Relaxed structures: Ti3Ag3Au

Biaxial strain was applied to Ti3Ag3Au in the (010) plane. Positive strain is tensile. Indices refer to the conventional cell of the ordered crystal (Cmmm). On the tetragonal axes of the simpler crystal in which Ag and Au aren't told apart, (010) is of the type {001}. The atoms and the rest of the lattice relaxed, so that the only stress is the imposed one.

Ti3Ag3Au (Cmmm), -0.8% biaxial strain in the (010) plane, spin-polarized, relaxed in PBEsol:
{"group": "Cmmm", "cell": {"a": 4.649, "b": 21.1, "c": 4.65}, "sites": [["Ag", "4i", 0, 0.0694, 0], ["Ag", "4i", 0, 0.3583, 0], ["Ag", "4j", 0, 0.4306, 0.5], ["Au", "4j", 0, 0.1446, 0.5], ["Ti", "2b", 0, 0.5, 0], ["Ti", "2d", 0, 0, 0.5], ["Ti", "4i", 0, 0.2121, 0], ["Ti", "4j", 0, 0.288, 0.5]]}

Ti3Ag3Au (Cmmm), -1.6% biaxial strain in the (010) plane, spin-polarized, relaxed in PBEsol:
{"group": "Cmmm", "cell": {"a": 4.611, "b": 21.331, "c": 4.612}, "sites": [["Ag", "4i", 0, 0.1419, 0], ["Ag", "4i", 0, 0.4305, 0], ["Ag", "4j", 0, 0.0695, 0.5], ["Au", "4j", 0, 0.3551, 0.5], ["Ti", "2a", 0, 0, 0], ["Ti", "2c", 0, 0.5, 0.5], ["Ti", "4i", 0, 0.2876, 0], ["Ti", "4j", 0, 0.2122, 0.5]]}

Ti3Ag3Au (Cmmm), -1.6% biaxial strain in the (010) plane, spin-polarized, relaxed in r2SCAN:
{"group": "Cmmm", "cell": {"a": 4.632, "b": 21.724, "c": 4.642}, "sites": [["Ag", "4i", 0, 0.0699, 0], ["Ag", "4i", 0, 0.3579, 0], ["Ag", "4j", 0, 0.4301, 0.5], ["Au", "4j", 0, 0.1455, 0.5], ["Ti", "2b", 0, 0.5, 0], ["Ti", "2d", 0, 0, 0.5], ["Ti", "4i", 0, 0.2127, 0], ["Ti", "4j", 0, 0.2875, 0.5]]}

Ti3Ag3Au (Cmmm), -2.4% biaxial strain in the (010) plane, spin-polarized, relaxed in PBEsol:
{"group": "Cmmm", "cell": {"a": 4.574, "b": 21.595, "c": 4.575}, "sites": [["Ag", "4i", 0, 0.1422, 0], ["Ag", "4i", 0, 0.4304, 0], ["Ag", "4j", 0, 0.0696, 0.5], ["Au", "4j", 0, 0.3547, 0.5], ["Ti", "2a", 0, 0, 0], ["Ti", "2c", 0, 0.5, 0.5], ["Ti", "4i", 0, 0.2873, 0], ["Ti", "4j", 0, 0.2125, 0.5]]}

Ti3Ag3Au (Cmmm), -2.4% biaxial strain in the (010) plane, spin-polarized, relaxed in r2SCAN:
{"group": "Cmmm", "cell": {"a": 4.595, "b": 22.003, "c": 4.605}, "sites": [["Ag", "4i", 0, 0.0701, 0], ["Ag", "4i", 0, 0.3576, 0], ["Ag", "4j", 0, 0.4299, 0.5], ["Au", "4j", 0, 0.1459, 0.5], ["Ti", "2b", 0, 0.5, 0], ["Ti", "2d", 0, 0, 0.5], ["Ti", "4i", 0, 0.2131, 0], ["Ti", "4j", 0, 0.2872, 0.5]]}

Ti3Ag3Au (Cmmm), -2.4% biaxial strain in the (010) plane, other dimensions held, spin-polarized, relaxed in PBEsol:
{"group": "Cmmm", "cell": {"a": 4.574, "b": 20.9, "c": 4.575}, "sites": [["Ag", "4i", 0, 0.1419, 0], ["Ag", "4i", 0, 0.4306, 0], ["Ag", "4j", 0, 0.0694, 0.5], ["Au", "4j", 0, 0.3554, 0.5], ["Ti", "2a", 0, 0, 0], ["Ti", "2c", 0, 0.5, 0.5], ["Ti", "4i", 0, 0.2877, 0], ["Ti", "4j", 0, 0.2122, 0.5]]}

Ti3Ag3Au (Cmmm), -2.4% biaxial strain in the (010) plane, other dimensions held, spin-polarized, relaxed in r2SCAN:
{"group": "Cmmm", "cell": {"a": 4.595, "b": 21.259, "c": 4.605}, "sites": [["Ag", "4i", 0, 0.0698, 0], ["Ag", "4i", 0, 0.358, 0], ["Ag", "4j", 0, 0.4302, 0.5], ["Au", "4j", 0, 0.145, 0.5], ["Ti", "2b", 0, 0.5, 0], ["Ti", "2d", 0, 0, 0.5], ["Ti", "4i", 0, 0.2126, 0], ["Ti", "4j", 0, 0.2876, 0.5]]}
